Relaxed point defects in Be4WN4 (R3m)

Each is one defect in a periodic cell, named by the atoms that it adds and removes. Nearby atoms may have rearranged, and its site needn't be the most stable one. Unless it was free, the lattice is the bulk crystal's, which may come from another functional.

N in place of one W atom (Be48N49W11, charge -2, atomic moments summing to 0.9 μB), loosely relaxed in r2SCAN:
108
Lattice="-8.5371 4.9289 0 0 9.8578 0 -1.4228 -0.8215 -9.8781" pbc="T T T"
N -2.845 1.662 -9.852
N -1.44 9.033 -9.851
N -8.568 11.506 -9.856
N -5.697 1.659 -9.85
N -7.106 4.121 -9.841
N -4.273 4.104 -9.843
N -1.434 4.123 -9.845
N -8.51 6.579 -9.845
N -5.514 6.563 -9.835
N -3.03 6.566 -9.846
N -7.098 9.028 -9.846
N -4.268 9.15 -9.823
N -4.273 6.729 -9.14
W -4.272 2.478 -8.61
W -1.415 2.469 -8.617
W -8.542 4.932 -8.615
W -5.689 4.934 -8.571
W -2.854 4.935 -8.579
W -7.08 7.409 -8.583
W -1.457 7.409 -8.591
W -5.662 9.846 -8.609
W -2.878 9.848 -8.613
W -8.537 9.857 -8.618
W -7.127 12.33 -8.618
N -2.841 1.675 -7.187
N -7.13 4.095 -7.193
N -4.27 4.112 -7.192
N -1.414 4.093 -7.2
N -8.555 6.568 -7.189
N -7.138 9.045 -7.196
N -1.403 9.045 -7.199
N -8.527 11.496 -7.191
N -5.703 11.532 -7.185
N -5.793 6.502 -7.06
N -2.748 6.501 -7.08
N -4.271 9.132 -7.098
Be -2.967 8.144 -6.552
Be -4.266 5.887 -6.503
Be -5.582 8.155 -6.548
Be -1.446 0.831 -6.432
Be -5.719 3.275 -6.415
Be -2.829 3.28 -6.42
Be -7.141 5.746 -6.397
Be -1.412 5.749 -6.404
Be -8.531 8.2 -6.426
Be -7.098 10.683 -6.431
Be -4.272 10.686 -6.414
Be -8.55 13.132 -6.431
Be -5.715 6.565 -4.89
Be -4.273 9.053 -4.885
N -1.438 0.818 -4.788
N -5.697 3.296 -4.781
N -2.848 3.298 -4.786
N -7.139 5.74 -4.756
N -1.404 5.739 -4.766
N -4.273 5.763 -4.823
Be -2.832 6.566 -4.841
N -8.534 8.208 -4.785
N -5.687 8.211 -4.836
N -2.857 8.212 -4.844
Be -1.446 9.027 -4.755
N -7.11 10.677 -4.785
N -4.272 10.699 -4.769
N -8.548 13.138 -4.788
Be -4.273 4.131 -4.728
Be -7.099 9.025 -4.73
Be -2.854 1.654 -4.617
Be -7.128 4.107 -4.602
Be -1.416 4.106 -4.613
Be -8.551 6.564 -4.607
Be -8.532 11.495 -4.638
Be -5.691 11.509 -4.61
Be -2.886 8.217 -3.158
Be -1.446 0.791 -3.095
Be -5.677 3.304 -3.092
Be -2.868 3.305 -3.098
Be -7.084 5.773 -3.091
Be -4.277 5.792 -3.145
Be -1.455 5.767 -3.104
Be -8.516 8.221 -3.094
Be -5.654 8.194 -3.145
Be -4.263 10.635 -3.098
Be -7.112 10.654 -3.094
Be -8.574 13.151 -3.096
N -2.851 1.65 -2.435
N -7.117 4.11 -2.428
N -4.272 4.121 -2.411
N -1.429 4.112 -2.43
N -8.541 6.573 -2.427
N -5.676 6.585 -2.365
N -2.858 6.576 -2.412
N -7.112 9.034 -2.409
N -4.267 9.024 -2.38
N -1.44 9.03 -2.404
N -8.554 11.508 -2.409
N -5.697 11.499 -2.428
Be -4.269 2.445 -1.592
Be -1.429 2.461 -1.599
Be -8.534 4.939 -1.591
Be -2.874 4.938 -1.591
Be -5.66 4.953 -1.584
Be -7.08 7.415 -1.586
Be -4.241 7.391 -1.604
Be -1.487 7.402 -1.619
Be -5.687 9.827 -1.586
Be -8.561 9.87 -1.591
Be -7.125 12.327 -1.601
Be -2.854 9.82 -1.545

N in place of one W atom (Be48N49W11, charge -4, atomic moments summing to 0.9 μB), loosely relaxed in r2SCAN:
108
Lattice="-8.5371 4.9289 0 0 9.8578 0 -1.4228 -0.8215 -9.8781" pbc="T T T"
N -2.846 1.639 -9.854
N -5.676 1.652 -9.853
N -9.941 9.041 -9.852
N -1.447 9.021 -9.86
N -8.539 11.499 -9.853
N -2.79 6.527 -9.818
N -4.277 9.106 -9.816
W -5.721 4.941 -8.863
W -7.116 7.358 -8.861
W -2.814 4.998 -8.65
W -4.255 2.484 -8.621
W -1.427 2.462 -8.621
W -8.55 4.921 -8.642
W -1.455 7.406 -8.592
W -5.613 9.847 -8.647
W -2.846 9.82 -8.592
W -8.509 9.854 -8.621
W -7.112 12.312 -8.621
N -5.583 6.633 -7.912
N -2.83 1.678 -7.171
N -1.387 4.095 -7.195
N -7.063 4.163 -7.237
N -4.267 4.161 -7.223
N -8.461 6.586 -7.236
N -7.065 9.009 -7.222
N -1.356 9.073 -7.154
N -8.498 11.494 -7.17
N -5.682 11.536 -7.195
N -2.764 6.499 -7.098
N -4.288 9.142 -7.094
Be -1.383 0.858 -6.481
Be -2.845 3.334 -6.468
Be -5.667 3.385 -6.474
N -5.611 6.617 -6.55
Be -3.091 8.07 -6.549
Be -8.438 8.184 -6.474
Be -7.069 10.653 -6.467
Be -8.484 13.158 -6.482
Be -1.433 5.76 -6.427
Be -5.624 8.266 -6.35
Be -4.263 10.667 -6.427
Be -7.071 5.773 -6.339
Be -4.187 5.783 -6.349
Be -1.44 9.025 -4.983
N -1.426 0.818 -4.826
Be -2.828 1.663 -4.757
N -5.683 3.307 -4.802
N -2.821 3.298 -4.808
N -1.374 5.744 -4.778
Be -5.671 6.582 -4.816
N -8.513 8.209 -4.802
N -2.851 8.21 -4.842
N -7.09 10.692 -4.808
N -4.248 10.723 -4.778
Be -8.51 11.503 -4.762
N -8.54 13.14 -4.826
Be -1.391 4.109 -4.698
N -7.153 5.726 -4.727
N -4.201 5.725 -4.697
Be -2.805 6.566 -4.67
N -5.678 8.284 -4.698
Be -4.252 9.073 -4.692
Be -5.673 11.525 -4.694
Be -7.123 4.102 -4.598
Be -4.248 4.11 -4.617
Be -8.545 6.564 -4.598
Be -7.1 9.051 -4.615
Be -2.793 8.248 -3.161
Be -1.459 0.774 -3.128
Be -5.686 3.269 -3.109
Be -2.819 3.271 -3.118
Be -4.273 5.749 -3.098
Be -7.106 5.753 -3.115
Be -1.381 5.776 -3.112
Be -8.548 8.225 -3.11
Be -5.69 8.211 -3.099
Be -7.113 10.708 -3.118
Be -4.224 10.696 -3.112
Be -8.595 13.133 -3.128
N -7.131 4.084 -2.462
N -8.564 6.567 -2.462
N -2.835 1.654 -2.419
N -4.26 4.089 -2.432
N -1.41 4.109 -2.44
N -5.729 6.549 -2.444
N -2.815 6.587 -2.444
N -1.428 9.032 -2.384
N -7.124 9.05 -2.433
N -4.239 9.054 -2.438
N -8.521 11.502 -2.417
N -5.683 11.509 -2.442
Be -4.238 7.41 -1.728
Be -1.423 2.428 -1.591
Be -4.25 2.469 -1.594
Be -8.565 4.911 -1.594
Be -5.716 4.934 -1.634
Be -2.805 4.929 -1.639
Be -7.119 7.367 -1.635
Be -8.521 9.869 -1.592
Be -5.668 9.89 -1.639
Be -7.145 12.337 -1.591
Be -1.477 7.42 -1.532
Be -2.848 9.794 -1.529
N -4.497 7.26 -0.234
N -5.778 4.844 -0.043
N -2.779 4.934 -0.043
N -7.227 7.36 -0.043
N -5.65 9.912 -0.043

N in place of one W atom (Be48N49W11, charge -6, atomic moments summing to 0.9 μB), loosely relaxed in r2SCAN:
108
Lattice="-8.5371 4.9289 0 0 9.8578 0 -1.4228 -0.8215 -9.8781" pbc="T T T"
N -5.681 1.646 -9.874
N -2.846 1.636 -9.865
N -9.95 9.041 -9.874
N -1.449 9.021 -9.851
N -8.541 11.501 -9.865
N -2.786 6.538 -9.81
N -4.263 9.1 -9.807
W -5.68 4.954 -8.824
W -7.085 7.39 -8.826
W -4.264 2.471 -8.631
W -1.424 2.461 -8.63
W -8.542 4.925 -8.638
W -2.848 4.969 -8.641
W -1.478 7.384 -8.603
W -5.653 9.835 -8.641
W -2.88 9.816 -8.601
W -8.524 9.854 -8.63
W -7.118 12.317 -8.629
N -5.481 6.693 -7.914
N -2.831 1.673 -7.178
N -7.078 4.139 -7.214
N -4.269 4.13 -7.191
N -1.391 4.091 -7.187
N -8.49 6.587 -7.214
N -7.093 9.024 -7.191
N -8.504 11.497 -7.176
N -5.689 11.535 -7.186
N -1.358 9.074 -7.118
N -2.782 6.509 -7.009
N -4.29 9.123 -7.006
Be -3.031 8.108 -6.582
Be -1.396 0.867 -6.478
Be -2.845 3.322 -6.469
Be -5.677 3.366 -6.473
Be -1.401 5.745 -6.451
N -5.704 6.568 -6.537
Be -8.454 8.185 -6.472
Be -7.079 10.657 -6.465
Be -8.485 13.146 -6.48
Be -4.249 5.765 -6.384
Be -5.671 8.227 -6.378
Be -4.26 10.701 -6.446
Be -7.11 5.753 -6.342
Be -2.791 6.566 -4.954
Be -1.431 9.031 -5.011
Be -4.244 9.085 -4.951
N -1.426 0.822 -4.809
N -5.682 3.311 -4.791
N -2.818 3.308 -4.808
N -1.363 5.745 -4.788
Be -5.656 6.591 -4.849
N -8.509 8.208 -4.79
N -2.836 8.218 -4.85
N -7.082 10.692 -4.803
N -4.242 10.732 -4.783
N -8.537 13.139 -4.811
Be -2.826 1.673 -4.671
Be -1.385 4.115 -4.685
N -7.153 5.726 -4.709
N -4.189 5.733 -4.714
N -5.664 8.29 -4.709
Be -8.503 11.502 -4.69
Be -5.665 11.526 -4.67
Be -7.125 4.104 -4.578
Be -4.245 4.121 -4.644
Be -8.545 6.561 -4.574
Be -7.089 9.048 -4.619
Be -2.827 8.219 -3.197
Be -1.473 0.761 -3.111
Be -5.675 3.281 -3.103
Be -2.822 3.298 -3.122
Be -7.091 5.76 -3.102
Be -4.235 5.779 -3.117
Be -1.424 5.806 -3.125
Be -8.538 8.228 -3.103
Be -5.643 8.223 -3.114
Be -4.211 10.647 -3.119
Be -7.097 10.698 -3.118
Be -8.611 13.131 -3.114
N -2.832 1.685 -2.473
N -7.129 4.087 -2.456
N -1.408 4.12 -2.454
N -8.561 6.567 -2.456
N -8.504 11.495 -2.46
N -5.674 11.506 -2.455
N -4.258 4.104 -2.435
N -5.711 6.558 -2.435
N -2.818 6.587 -2.398
N -7.113 9.048 -2.44
N -4.236 9.047 -2.394
N -1.439 9.024 -2.37
Be -4.241 7.402 -1.689
Be -1.43 2.425 -1.6
Be -4.238 2.451 -1.608
Be -8.558 4.916 -1.58
Be -2.813 4.937 -1.629
Be -5.677 4.952 -1.619
Be -7.089 7.39 -1.621
Be -8.537 9.886 -1.606
Be -5.666 9.882 -1.629
Be -7.147 12.339 -1.598
Be -1.55 7.444 -1.489
Be -2.86 9.67 -1.474
N -4.455 7.284 -0.19
N -5.76 4.864 -0.034
N -2.78 4.909 -0.046
N -7.202 7.365 -0.035
N -5.673 9.923 -0.046

Be in place of one N atom (Be49N47W12, charge +1, atomic moments summing to 1.8 μB), loosely relaxed in r2SCAN:
108
Lattice="-8.5371 4.9289 0 0 9.8578 0 -1.4228 -0.8215 -9.8781" pbc="T T T"
N -5.675 1.648 -9.857
N -2.828 1.653 -9.857
N -7.1 4.116 -9.854
N -4.253 4.119 -9.857
N -8.522 6.578 -9.853
N -9.945 9.047 -9.858
N -7.098 9.043 -9.857
N -8.52 11.511 -9.857
N -5.678 6.578 -9.843
W -4.249 2.477 -8.621
W -1.41 2.468 -8.622
W -8.513 4.938 -8.613
W -5.679 4.928 -8.613
W -2.831 4.937 -8.629
W -7.105 7.402 -8.613
W -4.28 7.385 -8.579
W -1.399 7.4 -8.613
W -8.517 9.865 -8.619
W -5.674 9.858 -8.629
W -2.826 9.878 -8.61
W -7.105 12.331 -8.623
N -2.825 1.675 -7.185
N -7.083 4.096 -7.177
N -4.245 4.118 -7.21
N -1.411 4.125 -7.214
N -8.53 6.602 -7.179
N -5.687 6.573 -7.194
N -2.85 6.574 -7.18
N -4.268 9.03 -7.18
N -1.414 9.041 -7.173
N -7.093 9.05 -7.209
N -8.499 11.502 -7.185
N -5.67 11.5 -7.216
Be -1.415 0.856 -6.432
Be -5.675 3.295 -6.429
Be -2.834 3.286 -6.425
Be -4.24 5.746 -6.415
Be -7.107 5.754 -6.44
Be -1.41 5.766 -6.435
Be -8.52 8.221 -6.429
Be -5.679 8.24 -6.416
Be -2.849 8.213 -6.423
Be -7.108 10.688 -6.426
Be -4.248 10.682 -6.435
Be -8.503 13.133 -6.433
N -1.404 0.822 -4.779
N -5.68 3.299 -4.794
N -2.831 3.29 -4.794
N -1.406 5.747 -4.806
N -7.092 5.762 -4.804
N -4.249 5.758 -4.79
N -8.519 8.217 -4.794
N -5.674 8.226 -4.79
N -2.819 8.229 -4.772
Be -1.404 9.046 -4.822
N -7.103 10.688 -4.795
N -4.262 10.694 -4.805
N -8.527 13.159 -4.78
Be -7.101 4.121 -4.706
Be -1.407 4.102 -4.694
Be -8.518 6.576 -4.704
Be -5.666 6.585 -4.697
Be -2.824 6.579 -4.651
Be -7.099 9.046 -4.65
Be -5.688 11.516 -4.694
Be -2.832 1.647 -4.645
Be -4.252 4.115 -4.65
Be -4.251 9.05 -4.65
Be -8.526 11.509 -4.647
Be -1.391 0.82 -3.086
Be -5.683 3.304 -3.109
Be -2.831 3.29 -3.113
Be -1.406 5.693 -3.147
Be -7.059 5.781 -3.137
Be -4.253 5.759 -3.111
Be -8.517 8.212 -3.109
Be -5.676 8.223 -3.111
Be -2.826 8.225 -3.086
Be -7.103 10.689 -3.114
Be -4.309 10.721 -3.147
Be -8.521 13.171 -3.086
N -2.849 1.652 -2.44
N -7.095 4.137 -2.392
N -4.253 4.117 -2.428
N -1.406 4.098 -2.423
N -8.501 6.573 -2.392
N -5.662 6.588 -2.417
N -2.819 6.568 -2.434
N -7.098 9.044 -2.428
N -4.258 9.06 -2.435
N -8.53 11.492 -2.44
N -5.691 11.518 -2.423
N -1.372 9.065 -2.258
Be -1.399 7.182 -1.653
Be -3.015 9.982 -1.653
Be -4.275 2.496 -1.602
Be -1.406 2.487 -1.595
Be -5.656 4.947 -1.594
Be -2.84 4.91 -1.602
Be -8.355 5.034 -1.622
Be -7.08 7.413 -1.593
Be -4.27 7.392 -1.591
Be -8.512 9.835 -1.603
Be -5.705 9.871 -1.602
Be -7.086 12.325 -1.595
Be -1.447 9.021 -0.569
N -1.418 7.433 -0.022
N -2.807 9.84 -0.022

Be in place of one N atom (Be49N47W12, charge +3), loosely relaxed in r2SCAN:
108
Lattice="-8.5371 4.9289 0 0 9.8578 0 -1.4228 -0.8215 -9.8781" pbc="T T T"
N -5.688 1.647 -9.859
N -4.262 4.109 -9.858
N -9.954 9.035 -9.86
N -7.109 9.04 -9.858
N -2.83 1.614 -9.847
N -7.14 4.124 -9.842
N -8.535 6.541 -9.841
N -5.684 6.575 -9.846
N -8.553 11.527 -9.847
W -4.262 2.467 -8.627
W -1.423 2.459 -8.624
W -8.514 4.941 -8.602
W -5.689 4.925 -8.624
W -2.839 4.93 -8.638
W -7.113 7.396 -8.623
W -4.292 7.38 -8.584
W -1.411 7.404 -8.591
W -8.533 9.86 -8.628
W -5.686 9.86 -8.638
W -2.83 9.861 -8.591
W -7.119 12.326 -8.625
N -2.834 1.644 -7.21
N -7.117 4.106 -7.209
N -4.256 4.114 -7.224
N -1.421 4.115 -7.228
N -8.539 6.568 -7.21
N -5.695 6.569 -7.208
N -2.836 6.583 -7.211
N -7.102 9.043 -7.224
N -4.253 9.038 -7.211
N -1.417 9.039 -7.172
N -8.529 11.509 -7.211
N -5.683 11.496 -7.229
Be -1.422 0.846 -6.413
Be -5.682 3.291 -6.424
Be -2.85 3.295 -6.424
Be -4.252 5.732 -6.412
Be -1.423 5.74 -6.422
Be -7.099 5.758 -6.422
Be -8.527 8.218 -6.424
Be -5.699 8.237 -6.412
Be -2.856 8.208 -6.398
Be -7.108 10.669 -6.424
Be -4.277 10.683 -6.422
Be -8.514 13.131 -6.413
N -1.422 0.818 -4.783
N -5.695 3.294 -4.803
N -2.848 3.282 -4.803
N -1.419 5.734 -4.809
N -7.099 5.758 -4.807
N -4.256 5.754 -4.797
N -8.531 8.206 -4.803
N -5.682 8.222 -4.797
N -2.83 8.223 -4.768
Be -1.414 9.04 -4.801
N -7.118 10.678 -4.804
N -4.28 10.689 -4.809
N -8.539 13.144 -4.783
Be -2.854 1.643 -4.667
Be -7.115 4.116 -4.67
Be -4.267 4.109 -4.653
Be -1.421 4.087 -4.687
Be -8.529 6.566 -4.67
Be -5.669 6.584 -4.704
Be -7.111 9.035 -4.653
Be -8.54 11.492 -4.667
Be -5.707 11.512 -4.687
Be -2.832 6.572 -4.633
Be -4.261 9.046 -4.633
Be -1.414 5.674 -3.153
Be -7.04 5.792 -3.152
Be -4.329 10.723 -3.153
Be -1.447 0.841 -3.108
Be -5.696 3.295 -3.118
Be -2.851 3.282 -3.118
Be -4.265 5.749 -3.114
Be -8.531 8.205 -3.118
Be -5.689 8.217 -3.114
Be -2.835 8.22 -3.086
Be -7.119 10.675 -3.118
Be -8.531 13.111 -3.108
N -2.869 1.652 -2.434
N -7.111 4.125 -2.42
N -4.273 4.113 -2.425
N -1.422 4.083 -2.423
N -8.52 6.564 -2.42
N -5.673 6.581 -2.411
N -2.827 6.56 -2.435
N -7.111 9.028 -2.425
N -4.268 9.057 -2.434
N -8.541 11.474 -2.434
N -5.711 11.512 -2.423
N -1.373 9.064 -2.277
Be -8.424 4.993 -1.818
Be -1.405 7.138 -1.655
Be -3.057 9.999 -1.655
Be -4.294 2.496 -1.611
Be -1.427 2.483 -1.603
Be -5.673 4.942 -1.605
Be -2.856 4.9 -1.612
Be -7.092 7.401 -1.605
Be -4.28 7.386 -1.603
Be -8.522 9.818 -1.611
Be -5.72 9.862 -1.612
Be -7.099 12.308 -1.603
Be -1.496 8.993 -0.625
N -1.409 7.448 -0.019
N -2.79 9.84 -0.019

Be in place of one N atom (Be49N47W12, charge -1), loosely relaxed in r2SCAN:
108
Lattice="-8.5371 4.9289 0 0 9.8578 0 -1.4228 -0.8215 -9.8781" pbc="T T T"
N -4.257 4.114 -9.874
N -8.522 6.602 -9.877
N -5.689 6.572 -9.865
N -7.102 9.043 -9.874
W -1.382 7.415 -8.686
W -2.808 9.883 -8.686
W -4.248 2.472 -8.635
W -1.409 2.484 -8.639
W -8.499 4.949 -8.613
W -5.681 4.924 -8.625
W -2.838 4.94 -8.642
W -7.11 7.405 -8.625
W -4.28 7.388 -8.61
W -8.522 9.869 -8.636
W -5.675 9.854 -8.641
W -7.092 12.327 -8.64
N -2.824 1.672 -7.204
N -7.066 4.084 -7.177
N -4.247 4.114 -7.221
N -1.42 4.134 -7.223
N -8.532 6.624 -7.177
N -5.692 6.57 -7.206
N -2.865 6.57 -7.2
N -4.28 9.019 -7.198
N -1.413 9.042 -7.228
N -7.098 9.051 -7.221
N -8.501 11.505 -7.205
N -5.668 11.489 -7.224
Be -1.414 5.789 -6.466
Be -2.842 8.216 -6.473
Be -4.23 10.666 -6.466
Be -1.414 0.849 -6.437
Be -5.694 3.294 -6.443
Be -2.841 3.266 -6.441
Be -7.129 5.739 -6.416
Be -4.275 5.758 -6.429
Be -8.53 8.208 -6.442
Be -5.687 8.204 -6.429
Be -7.129 10.693 -6.442
Be -8.507 13.136 -6.436
N -1.413 0.806 -4.779
N -5.679 3.278 -4.815
N -2.838 3.276 -4.809
N -7.126 5.742 -4.776
N -4.279 5.742 -4.8
N -1.427 5.752 -4.828
N -8.537 8.226 -4.813
N -5.703 8.208 -4.8
N -2.851 8.211 -4.817
Be -1.429 9.031 -4.772
N -7.118 10.689 -4.809
N -4.268 10.673 -4.828
N -8.545 13.158 -4.779
Be -4.26 4.098 -4.676
Be -1.423 4.107 -4.727
Be -2.855 6.566 -4.696
Be -7.117 9.046 -4.674
Be -4.277 9.029 -4.696
Be -5.691 11.499 -4.729
Be -2.831 1.623 -4.593
Be -7.106 4.102 -4.624
Be -8.536 6.578 -4.634
Be -5.714 6.558 -4.588
Be -8.546 11.522 -4.594
Be -1.445 5.69 -3.166
Be -4.331 10.688 -3.166
Be -5.673 3.268 -3.13
Be -2.835 3.282 -3.125
Be -4.269 5.725 -3.118
Be -8.542 8.235 -3.128
Be -5.712 8.225 -3.118
Be -2.877 8.196 -3.12
Be -7.111 10.689 -3.125
Be -1.336 0.752 -3.032
Be -7.204 5.698 -3.039
Be -8.553 13.25 -3.033
N -2.866 1.63 -2.474
N -7.058 4.072 -2.452
N -2.865 6.534 -2.457
N -4.309 9.036 -2.457
N -8.558 11.487 -2.474
N -4.254 4.088 -2.445
N -1.429 4.111 -2.444
N -8.537 6.632 -2.442
N -5.693 6.57 -2.449
N -1.527 8.975 -2.353
N -7.122 9.056 -2.446
N -5.69 11.491 -2.444
Be -1.449 7.213 -1.707
Be -3.014 9.923 -1.708
Be -4.269 2.466 -1.624
Be -1.381 2.459 -1.632
Be -5.703 4.905 -1.623
Be -2.854 4.897 -1.619
Be -7.138 7.393 -1.621
Be -4.31 7.368 -1.612
Be -8.535 9.855 -1.625
Be -5.721 9.865 -1.619
Be -7.096 12.361 -1.634
Be -1.46 9.014 -0.648
Be -8.277 5.09 -0.5
N -1.443 7.411 -0.056
N -2.84 9.83 -0.057
N -4.247 2.461 0
N -1.402 2.503 -0.018
N -5.658 4.926 -0.001
N -8.528 9.878 -0.002
N -7.071 12.32 -0.019

Be in place of one N atom (Be49N47W12, charge -3), loosely relaxed in r2SCAN:
108
Lattice="-8.5371 4.9289 0 0 9.8578 0 -1.4228 -0.8215 -9.8781" pbc="T T T"
N -5.673 1.643 -9.865
N -4.247 4.124 -9.871
N -5.68 6.583 -9.854
N -9.951 9.057 -9.873
N -7.095 9.052 -9.862
W -2.659 9.806 -8.843
W -1.366 7.517 -8.729
W -4.264 2.471 -8.617
W -1.416 2.477 -8.625
W -8.526 4.924 -8.638
W -5.676 4.932 -8.626
W -2.822 4.947 -8.621
W -7.103 7.408 -8.608
W -4.27 7.406 -8.571
W -8.533 9.874 -8.638
W -5.663 9.869 -8.604
W -7.09 12.33 -8.643
N -7.072 4.093 -7.181
N -4.257 4.122 -7.195
N -1.418 4.124 -7.201
N -5.711 6.557 -7.175
N -7.13 9.048 -7.191
N -8.517 11.518 -7.194
N -5.697 11.502 -7.193
N -2.824 1.685 -7.144
N -2.895 6.538 -7.101
N -8.524 6.619 -7.123
N -1.385 9.047 -7.099
N -4.356 8.983 -7.018
Be -1.462 0.827 -6.464
Be -5.699 3.298 -6.454
Be -1.421 5.814 -6.48
Be -2.838 8.222 -6.507
Be -4.177 10.643 -6.511
Be -2.837 3.254 -6.437
Be -7.115 5.707 -6.427
Be -4.278 5.755 -6.421
Be -8.539 8.227 -6.439
Be -5.724 8.192 -6.411
Be -7.148 10.687 -6.447
Be -8.504 13.135 -6.425
Be -4.288 9.01 -4.944
Be -1.426 9.019 -4.878
N -1.412 0.804 -4.769
N -5.669 3.26 -4.825
N -2.84 3.276 -4.794
N -7.132 5.729 -4.768
N -4.289 5.734 -4.78
N -1.426 5.743 -4.819
Be -8.54 6.555 -4.82
Be -2.86 6.563 -4.788
N -8.543 8.201 -4.78
N -5.721 8.192 -4.775
N -2.854 8.201 -4.818
N -7.118 10.674 -4.8
N -4.264 10.663 -4.839
Be -5.681 11.481 -4.81
N -8.538 13.142 -4.764
Be -4.262 4.094 -4.7
Be -1.424 4.1 -4.684
Be -2.834 1.62 -4.632
Be -5.721 6.55 -4.576
Be -7.125 9.029 -4.64
Be -8.546 11.51 -4.589
Be -7.098 4.079 -4.539
Be -1.461 5.705 -3.16
Be -4.33 10.641 -3.186
Be -5.649 3.231 -3.147
Be -2.852 3.268 -3.121
Be -4.254 5.728 -3.11
Be -8.54 8.186 -3.093
Be -5.662 8.238 -3.127
Be -2.888 8.21 -3.145
Be -7.094 10.686 -3.117
Be -1.352 0.727 -3.049
Be -7.198 5.696 -3.048
Be -8.572 13.233 -3.047
N -2.864 1.622 -2.455
N -7.029 4.044 -2.533
N -1.427 4.095 -2.455
N -8.559 11.474 -2.464
N -4.25 4.074 -2.435
N -2.865 6.525 -2.427
N -5.687 6.569 -2.442
N -7.12 9.041 -2.442
N -4.31 9.029 -2.411
N -1.528 8.964 -2.365
N -5.679 11.472 -2.431
N -8.519 6.562 -2.292
Be -1.467 7.222 -1.687
Be -3.034 9.909 -1.68
Be -4.274 2.441 -1.608
Be -1.434 2.463 -1.606
Be -5.701 4.879 -1.633
Be -2.857 4.893 -1.604
Be -7.061 7.439 -1.615
Be -4.283 7.378 -1.593
Be -8.538 9.857 -1.617
Be -5.694 9.864 -1.597
Be -7.091 12.373 -1.639
Be -8.399 5.581 -0.786
Be -1.416 9.051 -0.681
N -1.414 7.455 -0.051
N -2.827 9.844 -0.056
N -1.431 2.538 -0.014
N -5.654 4.925 -0.014
N -7.095 7.424 -0.001
N -7.064 12.341 -0.031

Be in place of one N atom (Be49N47W12, charge +2, atomic moments summing to 0.9 μB), loosely relaxed in r2SCAN:
108
Lattice="-8.5371 4.9289 0 0 9.8578 0 -1.4228 -0.8215 -9.8781" pbc="T T T"
N -5.674 1.653 -9.856
N -4.249 4.112 -9.854
N -9.941 9.044 -9.857
N -7.099 9.051 -9.854
N -2.814 1.618 -9.846
N -7.108 4.128 -9.841
N -8.516 6.566 -9.84
N -5.678 6.578 -9.84
N -8.542 11.538 -9.846
W -4.244 2.466 -8.623
W -1.402 2.466 -8.621
W -5.674 4.928 -8.612
W -2.829 4.934 -8.632
W -8.495 4.95 -8.567
W -7.103 7.409 -8.612
W -4.287 7.384 -8.575
W -1.425 7.423 -8.612
W -2.818 9.84 -8.613
W -8.524 9.873 -8.623
W -5.675 9.863 -8.633
W -7.103 12.341 -8.62
N -2.82 1.658 -7.199
N -7.079 4.098 -7.182
N -4.236 4.115 -7.216
N -1.409 4.127 -7.222
N -8.527 6.606 -7.183
N -5.683 6.576 -7.191
N -2.824 6.587 -7.201
N -4.244 9.047 -7.2
N -1.414 9.042 -7.166
N -7.091 9.06 -7.215
N -8.511 11.515 -7.199
N -5.666 11.502 -7.223
Be -1.421 0.86 -6.422
Be -5.669 3.296 -6.423
Be -2.834 3.289 -6.422
Be -4.238 5.739 -6.411
Be -7.091 5.763 -6.426
Be -1.401 5.76 -6.427
Be -8.517 8.227 -6.423
Be -5.685 8.246 -6.411
Be -2.843 8.216 -6.403
Be -7.105 10.687 -6.423
Be -4.249 10.692 -6.427
Be -8.503 13.126 -6.422
N -1.407 0.824 -4.78
N -5.679 3.301 -4.795
N -2.831 3.29 -4.796
N -1.405 5.744 -4.805
N -7.088 5.765 -4.802
N -4.244 5.759 -4.792
N -8.517 8.217 -4.795
N -5.671 8.23 -4.792
N -2.818 8.23 -4.766
Be -1.402 9.047 -4.812
N -7.103 10.689 -4.796
N -4.264 10.696 -4.805
N -8.526 13.155 -4.781
Be -7.1 4.122 -4.694
Be -1.407 4.098 -4.691
Be -8.517 6.575 -4.693
Be -5.659 6.589 -4.7
Be -5.691 11.518 -4.691
Be -2.837 1.649 -4.649
Be -4.251 4.115 -4.646
Be -2.82 6.578 -4.633
Be -7.098 9.047 -4.646
Be -4.25 9.054 -4.632
Be -8.527 11.504 -4.65
Be -1.413 0.835 -3.098
Be -5.685 3.306 -3.11
Be -2.833 3.29 -3.113
Be -1.403 5.682 -3.148
Be -7.043 5.79 -3.142
Be -4.254 5.756 -3.109
Be -8.516 8.209 -3.11
Be -5.678 8.223 -3.109
Be -2.824 8.226 -3.085
Be -7.104 10.687 -3.113
Be -4.316 10.729 -3.148
Be -8.519 13.144 -3.098
N -2.853 1.655 -2.436
N -7.099 4.134 -2.4
N -4.257 4.118 -2.425
N -1.407 4.092 -2.417
N -8.505 6.57 -2.4
N -5.661 6.589 -2.412
N -2.817 6.566 -2.435
N -7.098 9.04 -2.425
N -4.258 9.063 -2.435
N -8.53 11.487 -2.436
N -5.696 11.521 -2.417
N -1.366 9.068 -2.271
Be -8.394 5.01 -1.733
Be -1.399 7.159 -1.657
Be -3.035 9.994 -1.657
Be -4.28 2.502 -1.605
Be -1.407 2.486 -1.595
Be -2.843 4.906 -1.603
Be -5.661 4.953 -1.589
Be -7.077 7.406 -1.588
Be -4.272 7.391 -1.592
Be -8.509 9.827 -1.605
Be -5.709 9.87 -1.603
Be -7.087 12.324 -1.595
Be -1.483 9 -0.604
N -1.42 7.44 -0.023
N -2.8 9.836 -0.023
